Relaxed crystal structures

TaWC (P31m), relaxed in r2SCAN:
{"group": "P31m", "cell": {"a": 5.288, "c": 4.853}, "sites": [["Ta", "3c", 0.3353, 0, 0.25], ["W", "3c", 0.6634, 0, 0.7578], ["C", "1a", 0, 0, 0.9883], ["C", "2b", "1/3", "2/3", 0.5143]]}

Ta2OsC3 (P-62m), relaxed in r2SCAN:
{"group": "P-62m", "cell": {"a": 5.271, "c": 2.902}, "sites": [["Os", "1a", 0, 0, 0], ["Ta", "2d", "1/3", "2/3", 0.5], ["C", "3f", 0.3718, 0, 0]]}

HfTa4WN6 (P3), relaxed in r2SCAN:
{"group": "P3", "cell": {"a": 5.202, "c": 5.823}, "sites": [["Hf", "1a", 0, 0, 0], ["Ta", "1a", 0, 0, 0.5045], ["Ta", "1b", "1/3", "2/3", 0.2517], ["Ta", "1b", "1/3", "2/3", 0.7515], ["W", "1c", "2/3", "1/3", 0.252], ["Ta", "1c", "2/3", "1/3", 0.7512], ["N", "3d", 0.4035, 0.0018, 0.0045], ["N", "3d", 0.3922, 0.0014, 0.4994]]}
